Relaxed surfaces of MgCdI4 (I-4)

Miller indices refer to the conventional cell with roughly a = 6.5 Å, c = 12.3 Å. A slab's termination, or an adsorbate's site, needn't be the most stable one. Unless it was free, the lattice is the bulk crystal's, which may come from another functional.

A (100) slab (5 Cd, 20 I and 5 Mg atoms), relaxed in r2SCAN:
30
Lattice="6.5142 0 0 0 12.2349 0 0 0 30.7234" pbc="T T F"
I 1.923 10.746 7.222
I 5.128 1.605 7.26
Mg 0.247 12.056 8.689
Cd 3.759 2.421 9.459
I 1.669 7.68 10.427
I 4.913 10.843 10.386
I 4.919 4.723 10.503
I 1.455 1.566 10.608
Mg 3.218 6.196 12.118
Cd 6.513 9.258 12.057
I 4.918 1.544 13.71
I 1.589 4.67 13.716
I 4.858 7.69 13.731
I 1.664 10.757 13.782
Mg 0 0.014 15.362
Cd 3.257 3.116 15.362
I 4.85 10.757 16.941
I 1.596 1.544 17.013
I 4.925 4.67 17.008
I 1.656 7.69 16.992
Mg 3.296 6.196 18.606
Cd 0.001 9.258 18.666
I 5.059 1.566 20.116
I 1.595 4.723 20.221
I 4.845 7.68 20.297
I 1.601 10.843 20.338
Cd 2.755 2.421 21.264
Mg 6.267 12.056 22.034
I 1.386 1.605 23.464
I 4.592 10.746 23.502

A (100) slab (5 Cd, 20 I and 5 Mg atoms), relaxed in r2SCAN with the first 12 atoms held:
30
Lattice="6.5142 0 0 0 12.2349 0 0 0 29.0708" pbc="T T F"
I 4.92 1.501 12.047
I 1.6 4.616 12.042
I 4.852 7.619 12.105
I 1.658 10.734 12.11
Mg 0 0 13.704
Cd 3.257 3.059 13.704
I 1.663 7.619 15.304
I 4.857 10.734 15.299
I 1.595 1.501 15.362
I 4.915 4.616 15.367
Mg 3.257 6.117 16.961
Cd 0 9.176 16.961
Cd 4.292 2.367 7.402
Mg 6.107 0.497 7.948
I 4.957 10.362 8.509
I 4.907 5.004 8.564
I 1.729 7.651 8.782
I 1.797 1.521 8.992
Mg 3.282 6.09 10.421
Cd 0.054 9.099 10.479
I 1.57 4.485 18.425
I 1.692 10.868 18.486
I 4.85 7.621 18.612
I 4.939 1.52 19.256
Cd 3.028 3.263 20.498
Mg 0.233 12.021 20.506
I 1.588 7.666 21.888
I 3.65 5.55 22.111
I 6.029 9.802 22.053
I 1.659 1.449 22.187

A (101) slab (6 Cd, 24 I and 6 Mg atoms), relaxed in r2SCAN with the first 16 atoms held:
36
Lattice="7.6577 0 0 -2.1163 11.7911 0 0 0 31.6299" pbc="T T F"
I 0.89 1.349 12.94
I 3.661 7.245 12.94
I 4.699 3.152 14.295
I -0.188 9.048 14.295
Mg 2.116 2.604 15.053
Mg 4.887 8.5 15.053
I 0.944 4.987 15.755
I 3.714 10.882 15.755
Cd 5.945 4.404 16.49
Cd 1.058 10.299 16.49
I 1.932 0.929 17.222
I 4.703 6.824 17.222
I 5.777 2.651 18.69
I 0.89 8.547 18.69
I 1.928 4.455 20.045
I 4.699 10.35 20.045
I 1.496 11.723 7.201
I -0.272 1.858 8.472
I 2.711 7.641 8.673
Mg 4.775 1.176 9.165
I -1.114 9.677 9.833
Mg 0.43 7.5 10.042
I 3.712 3.605 10.063
Cd 1.065 2.965 10.625
Cd 3.973 9.081 10.793
I -0.321 5.383 11.466
I 2.678 11.427 11.531
Mg 2.08 9.998 20.752
Mg -0.679 3.837 20.859
I 2.946 0.502 21.431
Cd 3.243 6.361 21.517
I 5.977 6.313 21.602
Cd -1.73 11.432 22.426
I 1.868 8.244 22.908
I 6.84 2.199 22.998
I 5.897 9.751 24.502

A (110) slab (3 Cd, 12 I and 3 Mg atoms), relaxed in r2SCAN with the first 6 atoms held:
18
Lattice="7.6577 0 0 -2.1163 7.3595 0 0 0 25.9436" pbc="T T F"
Mg 0 0 11.841
I 0.184 2.74 11.796
I 2.959 6.425 11.885
I 3.943 2.741 14.147
Cd -1.058 3.68 14.144
I -0.89 6.492 14.14
I 0.188 2.449 6.967
I 2.847 6.363 7.246
Mg 2.17 3.81 7.864
Cd 3.796 0.096 9.578
I 4.084 2.876 9.558
I -0.916 6.371 9.583
Mg 2.754 3.757 16.417
I 2.997 6.479 16.384
I 0.213 2.719 16.464
Cd 3.118 0.095 18.075
I 3.925 2.698 18.665
I -1.051 6.146 19.074

A (112) slab (4 Cd, 16 I and 4 Mg atoms), relaxed in r2SCAN with the first 8 atoms held:
24
Lattice="7.6577 0 0 0 9.2124 0 0 0 29.098" pbc="T T F"
Mg 2.116 0 11.808
Cd 5.945 2.303 11.808
I 1.932 0.045 14.549
I 5.831 6.906 14.549
I 5.777 2.307 14.621
I 1.928 4.562 14.554
Mg 7.003 4.606 15.488
Cd 3.174 6.909 15.488
I 7.162 5.231 6.63
I 3.633 7.49 7.393
I 3.085 3.322 7.595
Mg 4.961 5.194 8.209
Cd 1.65 5.73 8.347
I 0.936 2.274 10.862
I 0.986 6.822 10.882
I 4.711 9.198 10.91
I 5.021 4.85 10.96
I 3.088 2.374 17.564
I 6.931 4.433 18.293
I 2.918 7.056 18.303
I 6.564 9.111 18.956
Cd 0.698 2.098 19.05
Mg 3.848 0.318 19.166
I 2.263 1.119 21.302
